Relaxed structures: I4/mmm In(101) on Pm-3m PrMg(100)

5 cells of In(101) on 3 of PrMg(100), with [1-3-1] along [011]; the film is strained by −0.1% and −3.6% in the plane and +3.3% along its normal. The learned potential PET-MAD placed the film on the substrate, for up to three pairs of terminations. DFT then relaxed up to 6 Å on each side of the interface, with the rest of the substrate held and the rest of the film rigid, and the same atoms of each slab alone.

The interface (In25Mg9Pr9), relaxed in r2SCAN+rVV10:
43
Lattice="3.9095 3.9095 0 -7.8189 3.9095 0 0 0 38.4" pbc="T T F"
Mg -1.953 1.947 7.262
Mg -5.862 5.856 7.262
Mg -1.953 5.856 7.262
Pr -3.909 3.906 9.296
Pr 0 3.906 9.296
Pr -3.909 7.815 9.296
Mg -1.954 1.95 11.316
Mg -5.864 5.86 11.316
Mg -1.954 5.86 11.316
Pr -7.805 3.906 13.252
Pr -3.916 3.892 13.261
Pr 0.001 3.91 13.252
Mg -1.933 1.939 15.132
Mg 1.97 1.979 15.144
Mg -1.972 5.829 15.136
Pr -7.772 3.92 17.135
Pr -3.92 3.861 17.093
Pr 0 3.91 17.122
In 1.877 2.22 19.108
In -1.969 5.689 19.058
In -1.868 1.883 19.223
In -4.201 4.02 20.357
In -7.49 3.787 20.576
In -0.096 4.057 20.798
In -1.124 1.654 22.414
In 1.967 2.249 22.36
In -2.721 5.543 22.592
In -3.862 2.538 22.865
In -0.673 1.675 25.397
In 2.454 2.457 25.397
In -6.147 3.239 25.397
In -3.019 4.021 25.397
In 0.109 4.803 25.397
In -2.477 2.18 28.136
In 0.651 2.962 28.136
In -4.822 4.526 28.136
In -1.695 5.308 28.136
In -4.04 7.654 28.136
In -4.276 2.704 30.898
In -1.149 3.486 30.898
In 1.979 4.268 30.898
In -6.622 5.05 30.898
In -3.494 5.832 30.898

The strained slab of I4/mmm In(101) alone (In25), relaxed in r2SCAN+rVV10:
25
Lattice="3.9095 3.9095 0 -7.8189 3.9095 0 0 0 24" pbc="T T F"
In -2.051 1.994 6.518
In 1.077 2.775 6.516
In -4.393 4.34 6.513
In -1.267 5.122 6.511
In -3.613 7.469 6.504
In -3.854 2.557 9.241
In -0.726 3.34 9.241
In 2.404 4.118 9.24
In -6.2 4.901 9.239
In -3.073 5.685 9.237
In -0.18 1.522 11.993
In -5.653 3.086 11.993
In -2.525 3.868 11.993
In 0.602 4.65 11.993
In -4.871 6.214 11.993
In -1.983 2.027 14.733
In 1.145 2.809 14.733
In -4.328 4.373 14.733
In -1.201 5.155 14.733
In -3.546 7.501 14.733
In -3.782 2.551 17.495
In -0.655 3.333 17.495
In 2.473 4.115 17.495
In -6.128 4.897 17.495
In -3.001 5.679 17.495

The interface (In25Mg9Pr9), relaxed in r2SCAN+rVV10:
43
Lattice="3.9095 3.9095 0 -7.8189 3.9095 0 0 0 38.4" pbc="T T F"
Pr -3.913 3.908 7.533
Pr -0.004 3.908 7.533
Pr 3.906 3.908 7.533
Mg -1.956 1.954 9.415
Mg 1.954 1.954 9.415
Mg -1.956 5.864 9.415
Pr -3.913 3.911 11.418
Pr -0.004 3.911 11.418
Pr 3.905 3.911 11.418
Mg -1.973 1.935 13.343
Mg -5.848 5.865 13.339
Mg -1.94 5.884 13.344
Pr -0.021 3.868 15.228
Pr -7.784 3.911 15.274
Pr -3.882 3.943 15.282
Mg -2.063 1.832 17.292
Mg -1.836 5.925 17.344
Mg 1.996 2.011 17.351
In -0.107 3.703 18.672
In -3.869 4.088 18.758
In -7.711 3.902 18.901
In -2.219 1.906 20.238
In 1.921 2.121 20.439
In -1.611 5.708 20.395
In -3.934 4.151 22.07
In -6.986 3.682 22.185
In -0.951 3.491 22.528
In 1.912 4.198 22.69
In -1.121 1.902 25.258
In 2.006 2.683 25.258
In -6.594 3.465 25.258
In -3.467 4.247 25.258
In -0.339 5.029 25.258
In -2.924 2.407 27.997
In 0.203 3.188 27.997
In 3.331 3.97 27.997
In -5.27 4.752 27.997
In -2.143 5.534 27.997
In 0.749 1.367 30.759
In -4.724 2.93 30.759
In -1.597 3.712 30.759
In 1.531 4.494 30.759
In -3.942 6.058 30.759
